Relaxed structures: amorphous C65B26N9 at 2.382 g/cm³

A learned potential made each cell by melting and quenching, and DFT then relaxed it at 0 K.

A cell of the glass, at a fixed density (B25C63N9), relaxed in r2SCAN+rVV10:
97
Lattice="9.2978 0 0 0 9.2978 0 0 0 9.2978" pbc="T T T"
C 5.902 1.095 0.175
N 3.29 3.873 0.159
B 6.892 9.09 0.173
C 6.646 3.904 0.337
C 6.765 6.428 0.439
C 0.452 5.818 0.724
C 3.638 7.27 0.67
N 0.166 8.2 0.745
B 2.746 1.376 0.764
B 3.103 8.712 0.76
C 1.156 3.447 1.042
C 2.625 2.926 1.079
N 9.189 1.271 1.283
C 0.628 7.05 1.299
B 8.721 9.246 1.495
C 5.56 1.304 1.574
C 0.9 4.809 1.691
N 2.645 0.358 1.779
C 7.293 6.403 1.796
B 0.223 2.46 1.93
B 6.768 3.967 1.876
B 4.285 7.239 1.933
C 7.293 8.92 1.908
C 4.804 2.44 2.146
C 3.542 3.005 2.261
C 6.374 0.623 2.464
C 1.398 6.943 2.477
C 7.495 5.136 2.578
C 7.462 7.587 2.562
B 8.923 4.417 2.686
C 1.704 5.603 2.722
C 5.715 3.342 2.756
N 4.741 7.796 3.014
B 1.996 0.173 3.054
C 9.174 3.027 3.371
C 3.6 4.011 3.359
C 1.567 8.039 3.395
C 5.011 4.24 3.564
C 2.589 5.185 3.825
C 8.138 7.456 3.838
C 6.323 0.733 3.899
B 1.419 2.738 4.004
C 6.947 5.44 3.956
C 4.349 8.437 4.079
C 1.763 1.237 4.192
B 0.24 8.015 4.226
C 5.656 5.246 4.323
C 2.501 3.793 4.418
C 5.327 0.06 4.631
C 8.363 2.439 4.555
C 7.939 6.273 4.588
B 2.842 7.811 4.556
C 7.374 1.409 4.741
C 3.122 6.229 4.863
C 1.932 0.694 5.443
B 4.717 5.806 5.547
N 0.549 8.059 5.602
C 8.773 5.806 5.653
C 1.945 8.521 5.705
C 8.911 2.973 5.802
C 7.167 0.829 6.039
B 3.044 3.695 5.962
B 0.116 4.466 5.998
B 5.787 0.117 6.088
N 4.349 4.463 6.202
B 2.48 5.985 6.257
B 9.292 7.038 6.432
C 2.379 1.241 6.682
C 3.207 2.351 6.742
C 1.699 4.671 6.658
C 5.625 6.42 6.84
C 8.872 2.172 6.964
C 8.071 0.978 7.061
C 5.255 4.176 7.118
C 2.438 8.27 7.061
N 5.233 8.95 7.319
C 2.765 6.977 7.42
C 4.381 2.035 7.461
C 5.966 5.31 7.626
C 2.564 0.221 7.668
C 5.404 2.916 7.662
B 5.756 7.687 7.689
C 0.994 4.615 7.899
N 9.264 7.052 7.862
B 4.71 0.704 8.227
C 0.126 2.432 8.276
C 8.229 0.241 8.371
B 0.306 5.831 8.538
B 9.027 8.225 8.649
C 0.793 3.475 8.795
B 3.3 6.487 8.762
C 3.17 0.434 8.917
B 6.194 2.604 8.896
C 6.522 5.165 8.995
C 3.357 4.976 9.071
C 6.431 7.626 9.1
B 9.002 1.31 9.166

A cell of the glass, at a fixed density (B27C67N9), relaxed in r2SCAN+rVV10:
103
Lattice="9.4814 0 0 0 9.4814 0 0 0 9.4814" pbc="T T T"
B 0.102 5.337 0.146
B 7.689 7.959 0.068
C 5.534 2.365 0.223
C 2.973 5.065 0.232
B 6.923 5.794 0.182
B 4.142 2.873 0.484
B 0.288 8.621 0.545
C 4.341 8.787 0.529
B 2.398 1.99 0.615
C 1.044 2.619 0.606
C 5.293 7.726 0.577
B 2.449 7.251 0.792
N 1.663 8.453 0.871
C 7.711 1.92 1.153
C 6.312 1.897 1.293
N 6.161 5.4 1.357
N 7.492 8.477 1.442
C 0.546 3.586 1.571
C 1.02 4.954 1.636
C 2.549 5.03 1.632
N 3.368 2.449 1.693
B 5.383 6.602 1.69
C 3.64 9.388 1.671
B 8.752 9.05 1.81
C 2.263 9.349 1.783
B 6.21 8.169 1.975
C 2.912 6.501 2.167
C 8.507 1.89 2.396
C 9.014 3.288 2.429
B 5.943 4.405 2.446
B 4.146 1.226 2.469
C 5.675 1.471 2.47
B 3.192 3.82 2.477
C 0.516 5.911 2.586
C 1.497 0.458 2.885
N 4.621 4.139 2.875
B 9.455 0.458 2.997
C 8.34 4.333 3.11
B 1.647 6.847 3.051
C 5.586 7.364 3.09
B 4.123 6.723 3.243
C 8.82 5.65 3.256
C 6.385 1.252 3.636
C 7.021 4.017 3.615
C 7.826 1.625 3.697
C 3.594 1.009 3.908
C 2.221 0.841 4.032
N 2.74 3.825 4.124
B 4.176 3.996 4.214
B 6.258 6.574 4.205
C 7.196 2.739 4.327
B 8.305 6.56 4.395
C 1.708 7.482 4.403
C 8.772 0.713 4.459
C 6.39 5.065 4.534
C 5.801 0.68 4.82
C 3.906 6.502 4.836
C 8.814 7.905 4.914
C 4.416 0.75 4.995
B 1.814 4.206 5.102
C 8.005 8.994 5.113
C 1.637 1.004 5.335
C 5.247 4.469 5.294
C 7.194 6.117 5.316
C 2.828 7.256 5.268
C 0.676 7.839 5.272
C 0.237 1.19 5.513
B 6.578 9.175 5.666
B 6.985 2.659 5.836
C 4.442 5.582 5.806
N 1.022 4.613 6.053
C 5.811 3.506 6.243
C 3.879 0.512 6.294
C 2.516 0.959 6.458
C 2.406 7.384 6.638
C 1.059 7.731 6.674
C 9.247 1.625 6.772
C 7.903 2.111 6.914
B 7.332 6.395 6.862
C 5.841 8.596 6.905
C 4.013 5.484 7.131
B 0.411 5.142 7.21
C 4.623 9.339 7.322
C 5.36 3.446 7.517
C 8.371 5.579 7.642
C 6.408 7.479 7.592
C 2.019 1.286 7.742
B 3.068 6.528 7.677
C 0.656 1.67 7.87
C 4.339 4.352 7.908
B 0.195 7.21 7.919
C 7.408 2.25 8.216
C 6.081 2.663 8.476
C 1.026 5.873 8.547
B 3.994 0.114 8.716
C 2.866 1.163 8.876
C 6.325 7.211 9.032
N 8.991 8.043 8.962
C 0.162 2.106 9.138
N 8.208 5.327 9.118
C 2.475 6.269 9.062
C 3.757 4.116 9.168
C 8.239 2.083 9.355

A cell of the glass, at a fixed density (B27C67N9), relaxed in r2SCAN+rVV10:
103
Lattice="9.4814 0 0 0 9.4814 0 0 0 9.4814" pbc="T T T"
C 8.509 6.553 0.443
C 4.892 8.083 0.42
B 2.625 2.971 0.585
C 6.233 8.055 0.582
B 2.651 0.556 0.922
N 2.679 4.357 0.997
B 1.275 4.818 1.046
N 3.377 1.865 1.136
C 1.939 7.404 1.406
B 4.32 7.397 1.691
N 5.622 1.154 1.802
C 8.498 6.425 1.846
C 1.441 0.35 1.933
B 4.555 2.14 1.91
B 3.53 5.182 1.854
C 3.062 6.664 1.888
C 6.546 7.581 1.875
C 6.67 0.945 2.32
C 1.416 8.427 2.271
C 0.638 4.795 2.448
N 5.472 7.106 2.514
C 7.843 7.547 2.451
C 0.791 1.366 2.709
N 4.719 4.825 2.658
N 7.764 0.55 2.765
C 8.92 5.356 2.77
B 5.125 3.477 2.898
B 8.247 8.7 3.198
C 1.401 2.543 3.314
B 5.577 5.863 3.261
C 1.365 3.913 3.366
B 8.927 1.187 3.522
C 1.104 8.121 3.683
C 6.268 3.058 3.92
C 7.617 3.39 4.114
B 8.003 4.945 4.079
N 6.621 5.709 4.204
C 9.406 8.864 4.205
C 2.253 4.432 4.421
B 2.437 8.769 4.423
C 4.809 1.185 4.629
C 6.047 1.851 4.639
B 3.582 1.994 4.72
B 1.907 2.17 4.745
C 8.338 2.207 4.716
B 1.431 6.986 4.728
C 3.838 8.275 4.762
C 2.323 5.724 4.876
C 4.861 9.3 4.93
C 2.3 0.667 5.093
C 7.211 1.344 5.217
C 2.921 3.348 5.186
C 4.263 7.134 5.423
B 7.029 6.116 5.492
N 8.351 5.512 5.612
C 9.273 8.549 5.621
C 5.972 8.825 5.625
B 0.019 2.419 5.722
C 7.137 0.082 5.813
C 3.425 6.026 5.827
C 1.136 1.399 5.885
C 0.857 7.668 6.021
B 5.637 7.399 6.107
C 8.197 8.788 6.437
N 0.278 3.608 6.482
B 2.156 0.642 6.611
B 9.263 4.962 6.561
C 2.996 3.722 6.718
C 3.845 5.026 6.882
B 1.493 4.031 7.132
B 6.508 6.747 7.326
C 3.26 6.341 7.4
C 1.024 7.568 7.372
C 3.824 2.699 7.461
C 5.158 4.627 7.504
B 4.433 7.383 7.612
B 7.713 7.882 7.694
C 3.641 1.385 7.834
C 5.082 3.269 7.769
C 0.938 5.293 7.914
C 6.246 5.388 7.961
C 2.435 0.542 8.098
C 1.881 6.553 8.067
B 4.798 0.517 8.256
C 6.161 2.58 8.346
B 0.065 8.439 8.281
C 6.087 1.191 8.525
C 0.123 0.487 8.6
C 7.331 4.72 8.631
C 1.29 1.217 8.681
C 7.306 3.31 8.706
C 4.265 8.567 8.68
C 7.23 0.505 8.892
C 8.454 1.182 8.89
C 8.473 2.581 9.016
C 2.828 8.952 9.124
C 1.395 2.496 9.218
C 0.211 3.206 9.224
C 8.489 5.322 9.213
C 8.462 7.82 9.192
C 0.314 4.67 9.273
C 7.271 8.622 9.257
B 2.06 7.531 9.36

A cell of the glass, at a fixed density (B25C63N9), relaxed in r2SCAN+rVV10:
97
Lattice="9.2978 0 0 0 9.2978 0 0 0 9.2978" pbc="T T T"
C 6.987 2.12 0.077
C 5.847 3.232 0.216
C 6.49 0.674 0.316
C 4.347 7.963 0.25
C 7.539 8.835 0.34
C 8.706 3.792 0.421
C 5.573 7.065 0.465
C 7.018 7.413 0.548
B 1.014 4.239 0.65
C 6.294 4.663 0.614
C 7.678 4.988 0.603
B 3.821 1.152 0.736
C 3.799 5.128 0.712
C 5.256 5.667 0.704
C 8.057 6.384 0.717
C 3.072 7.548 0.702
C 8.207 2.421 0.824
C 2.693 6.203 0.92
C 0.201 6.814 0.931
C 4.557 2.759 1.036
C 1.278 5.826 0.957
C 8.792 9.235 1.013
C 0.516 8.232 1.146
B 2.032 8.661 1.059
N 2.543 0.694 1.303
C 8.931 1.38 1.372
C 5.81 0.734 1.615
C 3.651 3.892 1.714
C 2.156 3.316 1.865
C 5.006 1.792 2.009
B 1.934 1.61 2.355
C 0.308 1.581 2.648
B 6.159 9.139 2.77
B 1.312 3.835 3.019
C 4.199 4.321 3.212
B 8.949 0.288 3.275
C 4.588 1.86 3.373
C 8.041 3.562 3.421
N 4.92 8.701 3.424
C 7.493 9.024 3.438
C 0.045 2.878 3.485
C 6.991 4.213 3.472
B 5.661 5.035 3.485
C 2.628 0.601 3.613
C 4.071 0.591 3.906
C 0.55 8.591 3.948
C 4.414 3.045 4.014
C 1.769 4.934 3.993
N 5.653 6.361 4.04
C 3.122 5.055 4.126
B 4.742 7.485 4.092
C 1.921 8.819 4.172
C 7.687 7.917 4.434
C 9.081 7.629 4.576
B 6.729 6.837 4.942
B 7.316 0.292 4.955
B 0.3 2.707 5.108
B 0.736 5.186 5.126
C 2.478 7.957 5.129
B 4.685 9.229 5.205
C 4.674 3.144 5.436
C 3.874 7.848 5.413
C 3.544 5.349 5.537
C 0.214 6.596 5.527
C 5.935 0.584 5.826
N 0.513 1.49 5.929
C 0.342 3.971 5.948
B 8.507 0.89 5.98
C 1.656 7.109 6.039
B 5.737 2.188 6.056
C 4.338 4.279 6.122
C 4.105 6.7 6.307
N 6.848 6.439 6.356
C 2.7 6.12 6.567
B 8.321 6.81 6.639
B 5.448 6.067 6.869
B 1.438 1.323 7.032
N 6.501 2.828 7.097
C 6.352 0.337 7.244
B 1.029 8.089 7.182
C 7.827 0.853 7.394
C 0.236 3.903 7.38
C 4.832 4.673 7.492
N 8.929 7.814 7.516
N 1.711 9.279 7.596
N 2.57 2.026 7.699
B 2.439 5.268 7.791
C 7.539 2.259 7.939
B 2.96 0.605 8.038
B 5.729 3.608 7.981
C 8.61 3.29 8.199
B 2.599 3.387 8.225
C 1.336 4.364 8.19
B 8.18 8.884 8.17
C 5.646 0.347 8.399
C 3.634 4.627 8.497
C 4.271 0.072 8.841

A cell of the glass, at a fixed density (B27C67N9), relaxed in r2SCAN+rVV10:
103
Lattice="9.4814 0 0 0 9.4814 0 0 0 9.4814" pbc="T T T"
C 5.846 5.16 0.038
C 6.02 6.543 0.102
C 0.403 1.223 0.266
C 4.62 3.116 0.413
C 3.409 2.407 0.508
C 4.688 4.494 0.485
C 7.928 9.122 0.475
B 0.833 2.65 0.586
N 9.263 3.686 0.614
C 8.599 0.909 0.663
C 4.951 7.268 0.71
C 2.264 3.121 0.861
C 3.582 5.222 0.934
B 6.457 9.355 0.99
C 3.686 6.616 1.078
C 5.156 8.596 1.096
C 2.426 4.481 1.258
C 7.78 1.826 1.426
B 8.111 3.315 1.454
C 2.564 7.27 1.682
C 6.572 1.221 1.777
C 1.422 5.136 2.006
B 4.065 9.203 1.996
C 1.453 6.504 2.13
C 2.67 8.576 2.16
B 7.201 3.996 2.719
C 5.632 1.617 2.817
C 0.599 4.389 2.896
C 1.701 9.142 3.048
B 5.04 3.064 3.08
N 5.855 4.237 3.107
C 0.584 7.027 3.113
C 4.483 0.628 3.152
C 1.84 0.987 3.506
B 3.284 1.531 3.492
N 3.685 2.916 3.599
B 1.197 3.251 3.621
C 0.709 8.305 3.573
C 9.045 4.909 3.732
C 0.75 1.827 3.894
C 9.192 6.266 3.939
B 4.827 8.61 3.912
B 2.774 3.943 4.052
B 6.352 1.303 4.16
C 7.935 4.054 4.186
C 6.352 8.327 4.171
N 3.852 7.709 4.26
C 7.089 9.455 4.285
N 9.027 1.567 4.396
N 3.026 5.227 4.429
B 3.474 6.449 4.359
B 6.328 4.488 4.611
B 7.006 7.082 4.771
C 9.451 8.438 4.842
B 8.478 0.218 4.935
B 8.079 2.683 4.943
C 8.616 7.095 4.994
C 6.2 5.883 5.316
C 6.437 2.094 5.442
C 5.689 3.347 5.594
C 0.875 8.568 6.042
C 1.805 0.192 6.301
C 4.556 3.623 6.399
C 1.275 1.456 6.526
C 5.479 5.974 6.494
C 8.068 0.453 6.603
B 9.217 1.547 6.648
C 3.581 2.495 6.63
C 8.577 2.936 6.622
B 8.688 6.68 6.576
C 3.141 0.056 6.669
C 4.046 1.151 6.713
C 6.712 1.26 6.741
C 2.131 2.595 6.671
C 4.376 5.039 6.785
C 0.014 3.98 6.911
C 1.413 3.816 6.963
C 0.423 7.709 7.031
B 5.956 7.307 7.181
C 3.716 8.328 7.164
B 8.239 8.582 7.238
C 5.389 0.584 7.268
N 7.43 7.398 7.335
C 5.086 8.543 7.272
B 7.329 2.553 7.422
C 9.06 5.304 7.428
C 3.223 5.601 7.465
C 1.978 4.956 7.595
B 2.87 7.115 7.724
C 1.248 7.153 8.232
C 0.88 5.669 8.278
N 6.741 3.163 8.554
C 8.025 5.338 8.629
C 5.089 1.026 8.688
C 6.891 4.477 8.861
B 7.534 6.845 8.913
C 0.496 8.136 9.056
N 2.641 0.009 9.18
B 5.679 2.368 9.153
B 1.257 0.024 9.302
B 3.621 0.982 9.332
B 9.344 4.891 9.319
C 8.56 7.992 9.433
